Relaxed crystal structures

HfRuSi (P-62m), relaxed in PBE:
{"group": "P-62m", "cell": {"a": 6.653, "c": 3.699}, "sites": [["Hf", "3g", 0.5852, 0, 0.5], ["Ru", "3f", 0.2458, 0, 0], ["Si", "2c", "1/3", "2/3", 0], ["Si", "1b", 0, 0, 0.5]]}

HfPtSi (Pnma), relaxed in PBE:
{"group": "Pnma", "cell": {"a": 6.596, "b": 3.908, "c": 7.578}, "sites": [["Hf", "4c", 0.0257, 0.25, 0.677], ["Pt", "4c", 0.1456, 0.25, 0.0652], ["Si", "4c", 0.7606, 0.25, 0.1228]]}

Ru2HfSi (Fm-3m), relaxed in PBE:
{"group": "Fm-3m", "cell": {"a": 6.187}, "sites": [["Hf", "4a", 0, 0, 0], ["Si", "4b", 0.5, 0.5, 0.5], ["Ru", "8c", 0.25, 0.25, 0.25]]}

Hf2Ru3RhSi2 (Pn-3m), relaxed in PBE:
{"group": "Pn-3m", "origin": 2, "cell": {"a": 6.206}, "sites": [["Hf", "4b", 0, 0, 0], ["Si", "4c", 0.5, 0.5, 0.5], ["Rh", "2a", 0.25, 0.25, 0.25], ["Ru", "6d", 0.25, 0.75, 0.75]]}

Hf2ReRu3Si2 (Pn-3m), relaxed in PBE:
{"group": "Pn-3m", "origin": 2, "cell": {"a": 6.214}, "sites": [["Hf", "4b", 0, 0, 0], ["Si", "4c", 0.5, 0.5, 0.5], ["Re", "2a", 0.25, 0.25, 0.25], ["Ru", "6d", 0.25, 0.75, 0.75]]}

HfIrSi (Pnma), relaxed in PBE:
{"group": "Pnma", "cell": {"a": 6.506, "b": 3.96, "c": 7.424}, "sites": [["Hf", "4c", 0.0198, 0.25, 0.6808], ["Ir", "4c", 0.1539, 0.25, 0.0648], ["Si", "4c", 0.7767, 0.25, 0.12]]}

Hf3Ni4Si4 (Immm), relaxed in PBE:
{"group": "Immm", "cell": {"a": 12.661, "b": 6.382, "c": 3.854}, "sites": [["Hf", "2d", 0.5, 0, 0.5], ["Hf", "4e", 0.1259, 0, 0], ["Ni", "8n", 0.3241, 0.1991, 0], ["Si", "4f", 0.2145, 0.5, 0], ["Si", "4h", 0, 0.1946, 0.5]]}

Rh2HfSi (P63/mmc), relaxed in PBE:
{"group": "P6_3/mmc", "cell": {"a": 4.105, "c": 8.746}, "sites": [["Hf", "2c", "1/3", "2/3", 0.25], ["Si", "2a", 0, 0, 0], ["Rh", "4f", "1/3", "2/3", 0.5864]]}

HfNiRhSi (P63mc), relaxed in PBE:
{"group": "P6_3mc", "cell": {"a": 4.057, "c": 8.417}, "sites": [["Hf", "2b", "1/3", "2/3", 0.25], ["Rh", "2b", "1/3", "2/3", 0.584], ["Ni", "2b", "1/3", "2/3", 0.917], ["Si", "2a", 0, 0, 0.5025]]}

Hf2Rh3Si2 (Pbam), relaxed in PBE:
{"group": "Pbam", "cell": {"a": 6.381, "b": 8.57, "c": 4.008}, "sites": [["Hf", "4g", 0.1129, 0.3317, 0], ["Rh", "2a", 0, 0, 0], ["Rh", "4h", 0.3074, 0.0834, 0.5], ["Si", "4h", 0.428, 0.3499, 0.5]]}

Ru2HfSi (I4/mmm), no spin, relaxed in PBE:
{"group": "I4/mmm", "cell": {"a": 4.362, "c": 24.906}, "sites": [["Hf", "4e", 0, 0, 0.0639], ["Si", "4e", 0, 0, 0.1882], ["Hf", "4e", 0, 0, 0.3125], ["Si", "4e", 0, 0, 0.4375], ["Ru", "4c", 0, 0.5, 0], ["Ru", "8g", 0, 0.5, 0.1254], ["Ru", "4d", 0, 0.5, 0.25]]}

Hf2RhPd2Si2 (Pbam), relaxed in PBE:
{"group": "Pbam", "cell": {"a": 6.468, "b": 8.745, "c": 3.972}, "sites": [["Hf", "4g", 0.1151, 0.3273, 0], ["Rh", "2a", 0, 0, 0], ["Pd", "4h", 0.3082, 0.085, 0.5], ["Si", "4h", 0.4233, 0.3515, 0.5]]}
